Relaxed surfaces of MoPt2 (Immm)

Miller indices refer to the conventional cell with roughly a = 2.8 Å, b = 8.3 Å, c = 3.9 Å. A slab's termination, or an adsorbate's site, needn't be the most stable one. Unless it was free, the lattice is the bulk crystal's, which may come from another functional.

A (101) slab (4 Mo and 8 Pt atoms), relaxed in r2SCAN:
12
Lattice="4.8028 0 0 -2.3833 4.1697 0 0 0 21.3696" pbc="T T F"
Pt 2.366 1.326 7.289
Pt -0.023 2.712 7.289
Mo 2.418 4.167 7.399
Mo 0.745 1.285 9.436
Pt 3.152 2.732 9.568
Pt 0.808 4.092 9.568
Pt 1.572 0.01 11.801
Pt -0.771 1.37 11.801
Mo 1.635 2.818 11.934
Mo 2.382 4.105 13.971
Pt 2.403 1.39 14.081
Pt 0.014 2.776 14.081

A (101) slab with H2O added as an adsorbate (2 H, 12 Mo, 1 O and 24 Pt atoms), relaxed in r2SCAN with the first 18 atoms held:
39
Lattice="-7.1861 4.1697 0 -0.0361 -8.3394 0 0 0 21.3696" pbc="T T F"
Pt -0.059 -5.627 6.039
Pt -4.856 -2.843 6.039
Pt -0.054 -2.843 6.039
Pt -2.442 -1.458 6.039
Pt -2.437 1.326 6.039
Pt -4.825 2.712 6.039
Mo -2.421 -4.173 6.149
Mo -4.805 -0.003 6.149
Mo -0.002 -0.003 6.149
Mo -6.477 -2.885 8.186
Mo -1.674 -2.885 8.186
Mo -4.057 1.285 8.186
Pt -1.687 -5.607 8.318
Pt -4.031 -4.247 8.318
Pt -4.071 -1.437 8.318
Pt -6.414 -0.078 8.318
Pt -1.611 -0.078 8.318
Pt -6.454 2.732 8.318
Pt -0.848 -4.165 10.546
Pt -3.196 -2.804 10.549
Pt -3.228 0.008 10.548
Pt -5.574 1.372 10.547
Pt -0.804 -6.976 10.555
Pt -5.659 -4.16 10.559
Mo -3.204 -5.527 10.676
Mo -5.591 -1.358 10.674
Mo -0.779 -1.346 10.705
Mo -2.459 -4.234 12.717
Mo -4.844 -0.073 12.71
Pt -4.812 -2.781 12.842
Pt -0.019 -2.806 12.821
Pt -7.206 -1.396 12.835
Pt -2.415 -1.404 12.819
Mo -0.025 -0.023 12.775
Pt -2.406 1.393 12.821
Pt -4.781 2.77 12.821
O -7.185 3.919 15.017
H -0.178 -1.2 15.127
H -6.295 -4.287 15.271

A (101) slab with NH3 added as an adsorbate (3 H, 12 Mo, 1 N and 24 Pt atoms), relaxed in r2SCAN with the first 18 atoms held:
40
Lattice="-7.1861 4.1697 0 -0.0361 -8.3394 0 0 0 21.3696" pbc="T T F"
Pt -0.059 -5.627 6.039
Pt -4.856 -2.843 6.039
Pt -0.054 -2.843 6.039
Pt -2.442 -1.458 6.039
Pt -2.437 1.326 6.039
Pt -4.825 2.712 6.039
Mo -2.421 -4.173 6.149
Mo -4.805 -0.003 6.149
Mo -0.002 -0.003 6.149
Mo -6.477 -2.885 8.186
Mo -1.674 -2.885 8.186
Mo -4.057 1.285 8.186
Pt -1.687 -5.607 8.318
Pt -4.031 -4.247 8.318
Pt -4.071 -1.437 8.318
Pt -6.414 -0.078 8.318
Pt -1.611 -0.078 8.318
Pt -6.454 2.732 8.318
Pt -0.809 -6.967 10.547
Pt -5.647 -4.159 10.547
Pt -3.232 0.001 10.548
Pt -5.581 1.363 10.548
Pt -0.857 -4.162 10.555
Pt -3.188 -2.809 10.555
Mo -3.201 -5.518 10.707
Mo -5.59 -1.359 10.676
Mo -0.789 -1.361 10.674
Mo -4.843 -0.07 12.717
Mo -0.043 -0.074 12.71
Mo -2.435 -4.197 12.786
Pt -4.827 -2.782 12.825
Pt -0.016 -2.784 12.842
Pt -7.205 -1.402 12.823
Pt -2.409 -1.395 12.841
Pt -2.403 1.363 12.815
Pt -4.812 2.759 12.812
N -2.521 -4.341 15.033
H -3.482 -4.421 15.345
H -2.002 -5.151 15.354
H -2.108 -3.499 15.422

A (101) slab (12 Mo and 24 Pt atoms), relaxed in r2SCAN with the first 18 atoms held:
36
Lattice="-7.1861 4.1697 0 -0.0361 -8.3394 0 0 0 21.3696" pbc="T T F"
Pt -0.059 -5.627 6.039
Pt -4.856 -2.843 6.039
Pt -0.054 -2.843 6.039
Pt -2.442 -1.458 6.039
Pt -2.437 1.326 6.039
Pt -4.825 2.712 6.039
Mo -2.421 -4.173 6.149
Mo -4.805 -0.003 6.149
Mo -0.002 -0.003 6.149
Mo -6.477 -2.885 8.186
Mo -1.674 -2.885 8.186
Mo -4.057 1.285 8.186
Pt -1.687 -5.607 8.318
Pt -4.031 -4.247 8.318
Pt -4.071 -1.437 8.318
Pt -6.414 -0.078 8.318
Pt -1.611 -0.078 8.318
Pt -6.454 2.732 8.318
Pt -0.81 -6.971 10.553
Pt -5.65 -4.162 10.553
Pt -0.847 -4.161 10.554
Pt -3.192 -2.801 10.554
Pt -3.23 0.008 10.554
Pt -5.576 1.368 10.554
Mo -3.204 -5.523 10.684
Mo -5.588 -1.354 10.683
Mo -0.785 -1.353 10.685
Mo -2.458 -4.236 12.722
Mo -4.842 -0.068 12.722
Mo -0.039 -0.067 12.723
Pt -4.819 -2.782 12.832
Pt -0.018 -2.781 12.833
Pt -7.208 -1.396 12.831
Pt -2.406 -1.395 12.831
Pt -2.401 1.39 12.833
Pt -4.789 2.775 12.831
